Relaxed point defects in SnO (P4/nmm)

Each is one defect in a periodic cell, named by the atoms that it adds and removes. Nearby atoms may have rearranged, and its site needn't be the most stable one. Unless it was free, the lattice is the bulk crystal's, which may come from another functional.

One interstitial H atom (HO24Sn24, charge +1), relaxed in r2SCAN+rVV10:
49
Lattice="7.5882 -3.7941 4.7675 3.7941 7.5882 -4.7675 -3.7941 7.5882 4.7675" pbc="T T T"
Sn 2.842 6.569 -1.17
Sn 6.636 6.676 -1.157
Sn 2.836 10.392 -1.186
Sn 2.839 2.805 -1.081
O 10.313 4.715 -0.103
O 6.68 4.757 -0.072
O 2.852 8.49 -0.075
O 0.827 2.811 -0.002
O 4.868 2.795 -0.038
O 2.846 4.628 0.024
O 0.987 6.593 -0.002
O 4.732 6.593 -0.016
O 6.615 8.567 0.042
O 0.985 10.422 0.011
O 4.691 10.436 0.02
O 2.838 1.307 0.599
Sn 0.898 4.719 1.125
Sn 4.801 4.704 1.118
Sn 8.492 4.727 1.122
Sn 1.005 8.511 1.149
Sn 4.7 8.509 1.144
Sn 0.958 12.336 1.111
Sn 0.637 0.907 1.207
Sn 5.04 0.924 1.19
H 2.828 1.938 1.37
Sn 2.86 6.602 3.529
Sn 2.886 10.419 3.536
Sn 6.605 10.418 3.541
Sn 6.593 -0.939 3.57
Sn 6.671 2.866 3.576
Sn -0.965 6.554 3.561
Sn 6.7 6.593 3.573
Sn 2.791 2.861 3.671
O 6.626 0.986 4.706
O 4.722 2.882 4.698
O -0.965 4.767 4.68
O 2.776 4.759 4.747
O 4.795 6.579 4.67
O -2.83 6.734 4.73
O 0.888 6.746 4.739
O 2.954 8.463 4.656
O 6.689 8.534 4.704
O 4.735 10.387 4.748
O 4.734 -0.893 4.778
O 6.704 4.718 4.778
Sn 4.806 8.491 5.847
Sn 4.759 0.987 5.884
Sn 0.91 4.781 5.905
Sn 4.753 4.756 5.881

One interstitial H atom (HO24Sn24, atomic moments summing to 0.7 μB), loosely relaxed in r2SCAN+rVV10:
49
Lattice="7.5882 -3.7941 4.7675 3.7941 7.5882 -4.7675 -3.7941 7.5882 4.7675" pbc="T T T"
Sn 2.854 2.836 -1.167
Sn 2.818 6.623 -1.153
Sn 6.575 6.677 -1.136
Sn 2.818 10.452 -1.148
O 0.938 2.834 -0.052
O 2.871 0.958 0.005
O 4.765 2.844 0
O 8.509 2.882 0.005
O 2.847 4.708 0.003
O 6.622 4.773 0.03
O 0.939 6.607 0.002
O 4.685 6.648 0.03
O 2.79 8.536 -0.041
O 4.681 10.434 0.038
O 0.928 10.466 0.015
O 6.567 8.548 0.122
Sn 0.934 0.969 1.125
Sn 4.831 0.965 1.103
Sn 0.937 4.715 1.142
Sn 8.524 4.778 1.14
Sn 0.933 8.528 1.136
Sn 4.727 4.742 1.168
Sn 4.67 8.539 1.187
Sn 0.935 12.368 1.156
H 3.55 0.779 2.517
Sn 6.615 -0.932 3.572
Sn 2.786 2.801 3.633
Sn 6.64 2.816 3.581
Sn 2.843 6.589 3.596
Sn 6.635 6.646 3.615
Sn -0.941 6.657 3.618
Sn 6.606 10.447 3.602
Sn 2.851 10.478 3.587
O 2.896 8.533 4.636
O 6.604 -2.82 4.73
O 4.709 -0.902 4.719
O 6.646 0.933 4.74
O 4.737 2.812 4.714
O 6.65 4.722 4.737
O -2.87 6.665 4.732
O 2.827 4.708 4.798
O -0.954 4.781 4.779
O 4.734 6.598 4.756
O 0.97 6.655 4.803
O 6.603 8.555 4.762
Sn 4.735 0.953 5.919
Sn 0.93 4.746 5.949
Sn 4.741 4.713 5.898
Sn 4.721 8.535 5.89
